Relaxed surfaces of Zr10Al3Sb3 (Fmm2)

Miller indices refer to the conventional cell with roughly a = 5.5 Å, b = 15.7 Å, c = 15.7 Å. A slab's termination, or an adsorbate's site, needn't be the most stable one. Unless it was free, the lattice is the bulk crystal's, which may come from another functional.

A (111) slab (9 Al, 9 Sb and 30 Zr atoms), relaxed in r2SCAN with the first 16 atoms held:
48
Lattice="8.3378 0 0 0.9162 8.2884 0 0 0 29.0558" pbc="T T F"
Zr 7.374 2.359 12.45
Sb 4.672 6.627 12.864
Zr 2.198 0.824 13.112
Zr 4.275 3.764 13.333
Al 8.825 7.923 13.288
Zr 7.374 5.418 13.464
Sb 1.367 3.631 13.735
Zr 5.284 0.544 14.162
Zr 2.198 6.254 14.911
Al 6.169 3.1 15.336
Zr 8.452 1.315 15.589
Zr 3.371 2.955 15.774
Al 7.909 7.102 15.764
Zr 5.284 5.851 15.92
Sb 2.839 0.107 16.198
Zr 8.452 4.38 16.605
Zr 0.752 4.006 7.816
Sb 6.509 8.242 7.966
Zr 6.288 5.364 8.309
Al 1.383 1.325 8.355
Zr 4.032 2.455 8.356
Zr 0.828 7.057 8.624
Sb 3.214 5.279 8.686
Zr 7.079 2.237 9.261
Zr 4.04 7.889 9.823
Al 7.978 4.762 10.437
Zr 1.954 2.975 10.669
Al 0.495 0.46 10.821
Zr 5.187 4.579 10.781
Zr 7.101 7.486 10.968
Sb 4.645 1.72 11.284
Zr 1.953 6.041 11.631
Zr 5.53 0.691 17.417
Sb 2.849 5.005 17.778
Zr 1.291 7.474 18.057
Al 6.996 6.275 18.239
Zr 2.423 2.135 18.333
Zr 5.528 3.786 18.392
Sb 7.89 1.989 18.608
Zr 4.361 7.174 19.224
Zr 8.748 4.563 19.833
Al 4.379 1.479 20.217
Zr 7.574 7.957 20.456
Zr 3.491 4.201 20.731
Al 6.111 5.425 20.712
Zr 1.348 1.371 20.818
Sb 1.926 6.792 21.081
Zr 6.694 2.715 21.267

A (011) slab (6 Al, 6 Sb and 20 Zr atoms), relaxed in r2SCAN with the first 12 atoms held:
32
Lattice="5.5276 0 0 0 11.1256 0 0 0 25.3819" pbc="T T F"
Zr 2.764 2.371 10.795
Zr 0 8.725 10.827
Al 2.764 7.369 11.749
Sb 0 3.743 11.758
Zr 0 0.852 12.314
Zr 2.764 10.222 12.319
Zr 2.764 4.73 13.063
Zr 0 6.447 13.105
Sb 2.764 1.815 13.686
Sb 0 9.333 13.713
Zr 2.764 7.939 14.603
Zr 0 3.119 14.673
Zr 2.764 0.748 7.715
Zr 0 10.415 7.688
Sb 2.764 3.614 8.081
Sb 0 7.556 8.067
Zr 0 2.345 8.969
Zr 2.764 8.739 9.005
Zr 1.393 5.602 9.895
Zr 4.135 5.602 9.895
Al 1.38 11.111 10.007
Al 4.148 11.111 10.007
Al 1.378 5.549 15.418
Al 4.149 5.549 15.418
Zr 1.379 0.032 15.629
Zr 4.149 0.032 15.629
Zr 2.764 3.202 16.509
Zr 0 7.901 16.474
Al 0 2.009 17.26
Sb 2.764 9.126 17.353
Zr 0 4.789 17.735
Zr 2.764 6.26 17.72

A (001) slab (6 Al, 6 Sb and 20 Zr atoms), relaxed in r2SCAN with the first 11 atoms held:
32
Lattice="5.5276 0 0 2.7638 7.8676 0 0 0 29.0816" pbc="T T F"
Zr 5.528 1.615 12.478
Zr 2.764 6.253 12.478
Sb 2.764 0 12.835
Zr 2.764 2.86 13.715
Zr 5.528 5.008 13.715
Zr 1.401 0 15.438
Zr 4.126 0 15.438
Sb 5.528 2.57 15.366
Sb 2.764 5.297 15.366
Zr 2.764 2.795 16.987
Zr 5.528 5.072 16.987
Sb 2.764 2.578 7.551
Sb 5.528 5.289 7.551
Zr 1.415 0 7.721
Zr 4.112 0 7.721
Zr 5.528 2.757 9.008
Zr 2.764 5.111 9.008
Al 0 0 10.089
Zr 2.764 1.593 10.386
Zr 5.528 6.275 10.386
Al 1.382 3.934 11.369
Al 4.146 3.934 11.369
Al 2.764 0 17.942
Zr 5.528 1.579 18.282
Zr 2.764 6.289 18.282
Al 1.382 3.934 19.207
Al 4.146 3.934 19.207
Zr 2.764 1.704 20.32
Zr 5.528 6.164 20.32
Sb 0 0 21.003
Zr 5.528 3.043 21.468
Zr 2.764 4.825 21.468

A (151) slab (12 Al, 12 Sb and 40 Zr atoms), relaxed in r2SCAN with the first 30 atoms held:
64
Lattice="8.3378 0 0 -3.7571 15.2277 0 0 0 24.7899" pbc="T T F"
Zr -0.399 2.913 10.396
Al -2.354 10.568 10.371
Zr -0.643 8.244 10.519
Zr 0.022 14.813 10.518
Sb 5.032 2.551 10.614
Zr 5.611 5.719 10.588
Zr 2.443 7.282 11.024
Zr 0.273 11.586 11.011
Al 1.496 1.107 11.486
Zr -2.889 13.183 11.506
Zr 2.701 4.085 11.571
Zr 3.36 10.691 11.627
Zr 7.036 0.712 11.724
Al 5.068 8.335 11.719
Sb -0.002 5.393 11.901
Sb 0.914 9.035 12.889
Al 4.152 6.102 13.066
Zr 2.35 13.676 13.09
Zr 5.862 3.779 13.214
Zr -1.811 10.348 13.212
Zr 3.779 1.254 13.283
Sb -0.557 13.314 13.309
Zr 0.611 2.817 13.718
Zr -1.56 7.121 13.705
Zr 3.617 8.717 14.2
Al 4.244 11.869 14.18
Zr 1.527 6.226 14.321
Zr -2.889 14.847 14.265
Al 3.236 3.87 14.413
Zr 1.447 11.475 14.419
Sb -0.147 2.456 7.474
Al -0.481 15.125 7.714
Sb -1.497 7.026 7.831
Zr 1.417 7.424 7.886
Zr -0.96 10.049 8.044
Zr 1.122 12.824 7.98
Zr 5.675 4.055 8.051
Zr 5.85 0.805 8.408
Zr 4.299 11.772 8.534
Zr 2.684 2.443 8.776
Al 3.263 5.467 8.909
Zr 0.444 5.109 8.984
Zr 4.554 8.459 8.975
Sb 1.897 9.972 8.987
Al -1.452 12.806 8.973
Zr -3.171 15.179 9.001
Sb 2.755 13.562 10.197
Sb 6.484 0.872 14.584
Al 2.354 1.632 15.817
Sb -0.925 4.445 15.797
Zr 4.732 5.922 15.82
Zr 0.548 9.287 15.809
Zr 0.353 14.532 15.847
Zr -1.768 11.987 15.969
Sb 5.984 8.873 16.075
Zr 4.95 2.671 16.244
Zr 3.412 13.58 16.337
Al 2.481 7.431 16.745
Zr 3.499 10.436 16.704
Zr -0.227 1.576 16.809
Zr 1.981 4.435 16.814
Zr -0.262 6.915 16.976
Al -2.34 14.536 17.054
Sb 1.017 11.994 17.313

A (135) slab (15 Al, 15 Sb and 50 Zr atoms), relaxed in r2SCAN with the first 24 atoms held:
80
Lattice="11.4301 0 0 1.4057 12.3434 0 0 0 26.049" pbc="T T F"
Sb 8.826 6.863 11.084
Al 1.106 9.233 11.203
Zr 0.417 2.995 11.263
Zr 5.71 7.654 11.275
Zr 5.925 12.27 12.35
Al 10.531 10.699 12.416
Zr 9.814 4.482 12.492
Al 1.406 0.688 12.581
Zr 7.933 9.459 12.768
Zr 2.848 7.636 12.865
Zr 6.902 2.655 12.991
Sb 1.17 5.221 13.01
Sb 5.052 5.279 13.059
Zr 10.795 7.901 13.084
Zr 3.33 2.848 13.151
Zr 9.722 1.058 13.285
Sb 4.816 9.795 13.509
Al 8.526 12.165 13.628
Zr 7.838 5.927 13.687
Zr 1.7 10.586 13.699
Al 5.116 1.288 14.841
Zr 0.51 2.859 14.774
Zr 5.805 7.414 14.917
Al 8.826 3.62 15.006
Al 7.079 4.699 7.609
Zr 2.16 6.544 7.709
Zr 7.903 10.528 7.681
Al 10.695 7.429 7.819
Zr 4.469 3.499 8.103
Sb 3.072 11.725 8.148
Zr 4.947 9.24 8.195
Sb 10.499 11.728 8.171
Zr 10.892 1.7 8.309
Zr 7.313 1.986 8.281
Zr 1.278 9.417 8.386
Zr 7.695 7.487 8.49
Sb 1.328 3.95 8.573
Al 5.06 6.311 8.659
Zr 4.54 0.054 8.751
Zr 9.725 4.706 8.872
Zr 2.435 1.534 10.019
Al 3.117 7.808 9.982
Zr 9.893 9.359 9.967
Al 6.817 10.123 10.175
Zr 11.922 6.531 10.333
Zr 6.839 4.706 10.437
Sb 5.205 2.236 10.618
Sb 9.031 2.365 10.646
Zr 3.365 4.969 10.604
Zr 12.339 12.058 10.558
Zr 8.741 12.251 10.705
Zr 3.751 10.45 10.849
Zr 2.49 0.074 15.208
Zr 10.287 10.563 15.316
Sb 8.612 8.132 15.429
Zr 2.895 5.574 15.463
Sb 1.029 8.244 15.472
Zr 6.766 10.821 15.544
Zr 10.76 5.773 15.595
Zr 5.738 3.973 15.718
Sb 10.82 0.388 15.895
Zr 7.735 1.177 16.103
Al 3.096 2.723 16.055
Zr 3.787 8.906 16.136
Zr 7.889 5.799 17.208
Al 1.154 4.201 17.39
Al 4.881 6.501 17.408
Zr 1.683 10.403 17.38
Zr 4.873 1.114 17.637
Zr 9.923 3.016 17.56
Zr 10.352 8.568 17.779
Zr 6.677 8.729 17.772
Zr 1.332 1.291 17.897
Sb 4.554 11.123 17.904
Sb 8.573 11.121 17.906
Zr 1.796 6.992 18.009
Zr 4.044 4.028 18.324
Sb 6.945 3.103 18.412
Al 10.572 5.831 18.429
Zr 11.176 12.276 18.495

A (153) slab (15 Al, 15 Sb and 50 Zr atoms), relaxed in r2SCAN with the first 24 atoms held:
80
Lattice="11.4293 0 0 -1.4041 12.3435 0 0 0 26.1042" pbc="T T F"
Sb 7.418 0.446 11.104
Zr 10.461 4.232 11.307
Al 9.712 10.464 11.258
Zr 2.872 12.062 11.329
Zr 3.119 7.357 12.35
Zr 8.484 2.787 12.503
Al 7.707 8.998 12.47
Sb -0.001 6.654 12.64
Zr 5.124 10.274 12.892
Zr 0.016 12.081 12.929
Zr 5.43 4.728 12.993
Sb 3.671 2.033 13.126
Al 11.184 2.12 13.055
Zr 1.97 4.441 13.225
Zr 7.985 11.799 13.167
Zr 8.287 6.296 13.312
Sb 2.004 9.858 13.529
Zr 6.451 1.301 13.732
Al 5.702 7.532 13.683
Zr 10.292 9.13 13.754
Zr 10.538 4.426 14.775
Al 3.697 6.066 14.895
Zr 3.07 12.199 14.927
Sb 7.418 3.722 15.065
Al 5.716 2.615 7.663
Zr 5.137 9.043 7.676
Sb 7.932 12.262 7.707
Zr 0.802 0.826 7.784
Zr 3.123 3.82 8.189
Sb 0.267 7.91 8.186
Zr 2.08 10.447 8.237
Zr 9.384 5.666 8.323
Zr 5.911 5.35 8.353
Al 7.615 7.903 8.387
Zr 9.947 10.214 8.483
Zr 4.928 12.189 8.465
Sb -0.06 3.424 8.588
Al 3.661 1.003 8.709
Zr 3.162 7.238 8.838
Zr 8.339 2.621 8.908
Zr 1.076 5.781 10.027
Zr 7.112 10.289 9.959
Al 0.305 11.891 10.048
Sb 4.053 9.595 10.254
Zr 10.535 0.848 10.414
Zr 5.401 2.679 10.484
Al 3.753 5.088 10.644
Zr 9.466 7.656 10.57
Zr 1.952 2.387 10.683
Sb 7.652 4.929 10.706
Zr 5.939 7.357 10.822
Zr 0.903 9.247 10.861
Zr 1.08 7.308 15.323
Zr 7.451 9.153 15.36
Zr 1.443 1.782 15.459
Sb 9.675 11.429 15.517
Al 5.803 11.574 15.488
Zr 3.95 8.859 15.604
Zr 9.399 1.513 15.653
Zr 4.303 3.363 15.776
Sb 9.412 6.929 15.931
Al 1.683 4.617 16.103
Zr 6.316 6.195 16.174
Zr 0.984 10.707 16.17
Zr 6.513 1.495 17.23
Al -0.251 3.14 17.438
Zr 10.323 9.26 17.399
Sb 3.458 0.79 17.551
Zr 8.496 4.319 17.707
Zr 3.429 6.294 17.682
Al 1.744 8.566 17.841
Zr 3.961 10.869 17.778
Zr 7.532 11.159 17.77
Zr 0.349 0.331 18.049
Zr -0.031 6.061 17.972
Sb 5.799 8.544 17.966
Zr 2.603 3.373 18.402
Al 9.159 1.537 18.487
Sb 5.507 4.248 18.461
Zr 8.411 7.384 18.553

A (133) slab (12 Al, 12 Sb and 40 Zr atoms), relaxed in r2SCAN with the first 24 atoms held:
64
Lattice="11.1256 0 0 5.562 9.9846 0 0 0 27.0179" pbc="T T F"
Sb 3.749 0.896 11.414
Sb 12.946 4.265 11.353
Zr 4.712 3.956 11.814
Zr 14.319 7.097 12.093
Al 5.577 8.727 12.144
Zr 8.751 0.385 12.175
Zr 11.078 8.676 12.185
Zr 10.243 3.515 12.472
Al 9.32 6.565 12.886
Sb 7.356 3.176 12.977
Zr 6.467 6.248 13.359
Zr 5.516 1.019 13.746
Al 11.141 1.037 13.684
Zr 7.964 9.374 13.659
Zr 2.444 2.641 13.773
Zr 11.959 5.833 13.976
Sb 12.946 8.856 14.432
Sb 3.749 5.486 14.494
Zr 15.837 8.546 14.894
Zr 8.757 1.703 15.173
Al 11.141 3.333 15.223
Zr 5.516 3.282 15.264
Zr 8.751 4.976 15.255
Zr 10.243 8.105 15.551
Zr 10.792 1.653 7.595
Al 5.625 1.792 7.597
Zr 8.038 0.435 7.771
Zr 8.13 3.438 7.758
Zr 6.502 6.745 8.084
Sb 9.34 6.308 8.248
Sb 7.326 9.734 8.235
Zr 10.244 9.309 8.811
Zr 3.147 2.47 8.985
Zr 11.162 4.05 9.021
Al 5.523 4.168 8.99
Zr 14.286 5.87 9.176
Zr 15.824 8.973 9.501
Al 9.35 2.061 9.899
Sb 12.931 8.579 9.922
Zr 6.468 1.679 10.321
Zr 7.936 4.807 10.545
Al 5.55 6.429 10.647
Zr 11.079 6.382 10.629
Zr 7.992 8.043 10.652
Zr 0.84 1.268 10.874
Al 3.764 1.157 15.931
Sb 7.353 7.781 16.041
Zr 0.924 0.841 16.403
Zr 2.399 3.995 16.691
Al 11.117 5.631 16.743
Zr 5.587 5.638 16.788
Zr 13.558 7.296 16.981
Zr 6.324 0.429 17.065
Sb 9.381 0.006 17.526
Sb 7.392 3.388 17.565
Zr 10.277 3.128 17.892
Zr 8.644 6.205 18.188
Zr 8.777 9.523 18.195
Zr 4.531 2.765 18.374
Al 11.076 7.802 18.375
Zr 5.713 8.026 18.413
Al 3.834 5.644 18.901
Sb 1.685 2.138 19.085
Zr 12.25 5.149 19.241

A (010) slab (6 Al, 6 Sb and 20 Zr atoms), relaxed in r2SCAN with the first 11 atoms held:
32
Lattice="5.5276 0 0 2.7638 7.8664 0 0 0 29.124" pbc="T T F"
Zr 5.528 6.213 12.508
Zr 2.764 1.619 12.572
Sb 2.764 7.865 12.797
Zr 5.528 2.863 13.756
Zr 2.764 4.976 13.753
Zr 1.401 0.07 15.368
Zr 4.126 0.07 15.368
Al 2.764 2.556 15.368
Sb 5.528 5.333 15.368
Zr 5.528 2.863 16.979
Zr 2.764 4.976 16.982
Sb 2.764 5.288 7.523
Zr 1.318 0.038 7.65
Zr 4.21 0.038 7.65
Al 5.528 2.527 7.625
Zr 2.764 2.816 9.006
Zr 5.528 5.032 9.024
Sb 5.528 7.864 10.112
Zr 5.528 1.614 10.298
Zr 2.764 6.223 10.367
Al 1.384 3.917 11.392
Al 4.144 3.917 11.392
Sb 2.764 7.854 17.954
Zr 2.764 1.593 18.236
Zr 5.528 6.258 18.294
Al 1.378 3.923 19.222
Al 4.149 3.923 19.222
Zr 5.528 1.717 20.379
Zr 2.764 6.122 20.388
Sb 2.764 0.009 20.991
Zr 2.764 3.083 21.492
Zr 5.528 4.788 21.492

A (113) slab (9 Al, 9 Sb and 30 Zr atoms), relaxed in r2SCAN with the first 19 atoms held:
48
Lattice="8.3389 0 0 -2.7481 11.094 0 0 0 25.7999" pbc="T T F"
Zr 8.03 0.526 10.904
Zr 2.038 5.554 11.198
Zr 7.111 3.863 11.262
Al 1.421 2.74 11.625
Zr 4.223 8.212 11.674
Sb 1.334 8.594 11.957
Al 4.675 5.542 12.516
Zr -1.027 6.86 12.512
Zr 2.893 0.442 12.574
Sb 5.591 1.734 12.625
Sb -2.155 9.796 13.165
Al 0.505 4.579 13.474
Zr 3.294 10.076 13.549
Zr 3.151 3.449 13.843
Zr -0.05 1.779 13.918
Zr 2.239 6.787 14.202
Zr 6.198 4.204 14.602
Zr 0.206 9.231 14.896
Zr 5.279 7.54 14.96
Zr 3.667 1.967 7.666
Zr 0.62 0.295 7.825
Al 0.498 10.248 7.927
Zr 5.981 4.427 8.14
Sb 3.102 4.93 8.194
Al 6.484 1.909 8.868
Zr 0.826 3.195 8.931
Sb 4.564 9.269 8.929
Zr 1.999 7.833 8.98
Sb -0.381 6.15 9.484
Zr 5.063 6.442 9.845
Al 2.353 0.894 9.859
Zr -0.996 9.163 10.117
Zr 2.234 10.842 10.154
Zr 4.091 3.129 10.475
Al -0.427 6.416 15.252
Zr 5.131 0.845 15.382
Sb 2.233 1.153 15.666
Al 2.854 9.107 16.053
Zr 1.018 4.091 16.186
Zr 5.377 10.543 16.222
Sb 3.706 5.381 16.5
Sb 7.088 2.43 16.964
Zr 4.218 2.684 17.174
Al -1.306 8.348 17.231
Zr 1.293 7.138 17.322
Zr 6.541 5.455 17.463
Zr 0.811 10.327 17.608
Zr 4.428 7.885 17.955

A (131) slab (9 Al, 9 Sb and 30 Zr atoms), relaxed in r2SCAN with the first 16 atoms held:
48
Lattice="8.3378 0 0 2.7485 11.0947 0 0 0 25.6146" pbc="T T F"
Zr 8.033 5.121 11.198
Zr 1.947 0.046 11.399
Zr 7.117 1.667 11.442
Al 1.404 2.857 11.86
Zr 7.023 8.371 11.893
Sb 4.116 8.073 12.193
Zr 10.122 9.793 12.748
Sb 4.672 0.048 12.751
Sb 5.588 3.821 12.825
Zr 2.863 5.173 12.82
Al 8.917 6.884 13.389
Al 0.487 1.019 13.709
Zr 6.12 6.559 13.716
Zr 3.114 2.162 14.082
Zr 8.29 3.831 14.174
Zr 4.946 9.896 14.416
Zr 3.649 3.633 7.922
Zr 9.765 8.714 7.859
Zr 9.01 5.334 8.024
Al 3.259 6.527 8.14
Zr 6.121 0.946 8.28
Sb 3.186 0.656 8.358
Sb 6.529 3.663 8.939
Sb 7.31 7.436 9.091
Zr 0.893 2.292 9.165
Zr 4.61 8.961 9.162
Al 10.693 10.533 9.842
Zr 7.885 10.229 10.005
Al 2.344 4.685 10.095
Zr 4.991 5.815 10.361
Zr 10.081 7.468 10.484
Zr 4.021 2.469 10.706
Zr 6.197 1.415 14.908
Zr 2.911 7.454 15.096
Zr 8.009 9.105 15.144
Al 10.643 10.261 15.488
Zr 5.191 4.714 15.594
Sb 2.288 4.346 15.909
Zr 8.337 6.145 16.294
Zr 1.046 1.451 16.44
Sb 5.675 7.567 16.452
Sb 3.785 0.211 16.622
Al 7.171 3.189 16.954
Zr 4.397 2.871 17.391
Al 9.769 8.436 17.423
Zr 3.997 9.649 17.579
Zr 6.692 0.289 17.721
Zr 3.346 6.335 17.774

A (121) slab (15 Al, 15 Sb and 50 Zr atoms), relaxed in r2SCAN with the first 29 atoms held:
80
Lattice="8.3378 0 0 3.6646 18.8782 0 0 0 25.9142" pbc="T T F"
Zr 4.946 8.153 10.907
Zr 5.611 18.856 11.253
Al 8.001 1.768 11.477
Sb 8.336 17.531 11.523
Zr 8.033 7.608 11.847
Zr 5.204 1.513 11.861
Zr 4.03 4.922 11.894
Zr 7.023 10.932 11.892
Sb 4.116 10.698 12.244
Sb 7.42 13.817 12.19
Zr 10.122 12.493 12.452
Zr 7.117 4.269 12.762
Zr 11.039 17.806 12.845
Al 1.404 5.518 12.939
Al 3.236 14.957 12.939
Zr 1.947 2.67 13.038
Zr 5.862 16.151 13.081
Zr 2.863 7.977 13.427
Sb 5.588 6.652 13.697
Al 8.917 9.766 13.65
Zr 6.12 9.511 14.035
Zr 8.949 15.606 14.02
Zr 4.275 0.052 14.065
Zr 4.946 12.921 14.067
Sb 4.672 2.938 14.363
Sb 5.032 18.696 14.418
Zr 7.374 1.614 14.625
Zr 8.033 12.267 14.936
Zr 8.29 6.926 15.018
Zr 8.881 13.926 7.653
Zr 9.749 10.51 7.864
Sb 5.903 13.451 7.899
Sb 9.331 16.706 7.864
Zr 3.627 15.198 8.267
Al 3.243 8.421 8.566
Al 5.033 17.887 8.563
Zr 9.005 7.199 8.678
Zr 0.788 1.784 8.785
Zr 4.05 0.121 8.896
Zr 3.614 5.578 8.863
Zr 4.626 10.98 9.123
Sb 7.309 9.471 9.329
Al 10.704 12.67 9.45
Zr 6.779 15.867 9.524
Zr 6.268 2.854 9.59
Zr 7.92 12.388 9.692
Zr 10.768 18.548 9.723
Sb 3.254 2.757 10.02
Sb 6.463 5.727 9.953
Zr 9.194 4.522 10.378
Zr 9.833 15.148 10.558
Zr 10.071 9.783 10.689
Al 2.337 6.978 10.849
Al 4.161 16.406 10.757
Zr 4.721 13.571 10.864
Al 8.83 4.059 15.116
Al 10.644 13.5 15.052
Zr 2.912 10.678 15.207
Zr 3.144 5.283 15.287
Zr 3.787 15.947 15.512
Al 9.802 17.72 15.783
Sb 6.572 14.767 15.931
Zr 2.234 1.979 16.224
Zr 5.165 8.091 16.213
Zr 6.225 4.659 16.372
Zr 6.892 17.6 16.382
Sb 5.669 11.046 16.525
Sb 2.283 7.787 16.593
Zr 8.331 9.606 16.683
Zr 5.299 1.356 16.97
Zr 9.484 15.054 17.045
Zr 3.781 18.623 17.148
Zr 4.019 13.333 17.219
Al 7.958 2.561 17.309
Al 9.792 12.095 17.327
Zr 1.024 5.117 17.655
Al 7.183 6.994 17.772
Sb 3.719 3.774 18.022
Zr 3.341 10.061 18.065
Zr 4.336 6.534 18.283

A (120) slab (15 Al, 15 Sb and 50 Zr atoms), relaxed in r2SCAN with the first 28 atoms held:
80
Lattice="12.4231 0 0 -2.461 12.1769 0 0 0 26.3073" pbc="T T F"
Zr -0.311 6.72 11.097
Zr 3.329 11.174 11.095
Sb -2.062 11.853 11.239
Zr 4.497 4.393 11.368
Zr 6.609 6.892 11.406
Al 8.345 0.034 12.023
Sb 11.568 3.973 12.023
Zr 0.527 11.868 12.64
Zr -1.503 9.302 12.678
Sb 7.107 4.351 12.807
Zr 1.729 5.05 12.949
Zr 5.374 9.501 12.951
Zr 9.313 2.454 13.138
Al 3.149 2.529 13.154
Zr 1.854 8.557 13.17
Al 8.13 8.618 13.154
Zr 5.901 1.637 13.358
Zr 9.541 6.092 13.356
Sb 4.15 6.77 13.5
Zr 8.248 11.488 13.63
Zr 0.398 1.81 13.667
Al -0.327 7.128 14.284
Sb 2.896 11.067 14.284
Zr 4.709 4.22 14.939
Zr 6.74 6.786 14.902
Sb -1.564 11.446 15.068
Zr -0.837 4.418 15.213
Zr 5.481 12.145 15.211
Al 8.284 10.375 7.844
Sb 9.611 2.39 8.315
Zr 1.011 7.378 8.444
Zr 2.846 9.77 8.41
Zr 12.057 0.551 8.541
Al 5.583 0.543 8.587
Zr 3.851 3.044 8.617
Zr 4.223 6.576 8.604
Al 10.57 6.606 8.621
Zr 7.806 7.603 8.576
Sb 6.46 4.83 8.934
Zr -0.419 4.044 8.984
Zr 5.997 11.88 8.96
Zr -1.737 9.461 9.095
Zr 0.408 12.016 9.162
Sb 5.383 9.067 9.776
Al 2.129 5.104 9.865
Zr 7.202 2.226 10.336
Zr 9.167 4.754 10.301
Sb 0.837 9.487 10.607
Zr 1.617 2.368 10.719
Zr 7.99 10.141 10.732
Zr 10.562 1.43 10.886
Al 4.399 1.525 10.898
Zr 3.096 7.582 10.876
Al 9.367 7.604 10.899
Al 1.922 3.521 15.425
Zr 8.11 3.486 15.433
Zr 0.6 9.594 15.444
Al 6.869 9.627 15.398
Zr 3.303 0.981 15.572
Zr 9.651 8.779 15.6
Sb 10.426 1.645 15.692
Zr 2.071 6.399 15.946
Zr 4.121 8.862 15.999
Al 5.884 2.024 16.426
Sb 9.09 6.033 16.586
Zr 0.552 1.653 17.197
Zr -0.63 7.05 17.216
Zr 8.374 11.307 17.176
Sb 4.772 6.269 17.387
Zr 2.764 11.49 17.429
Zr 3.551 3.418 17.749
Zr 6.89 4.364 17.708
Al 0.721 4.485 17.692
Zr 7.189 8.133 17.698
Al 5.644 10.601 17.703
Zr -0.89 10.558 17.755
Zr 8.327 1.381 17.855
Zr 10.302 3.661 17.888
Sb 1.695 8.768 18.001
Sb 2.936 0.751 18.661
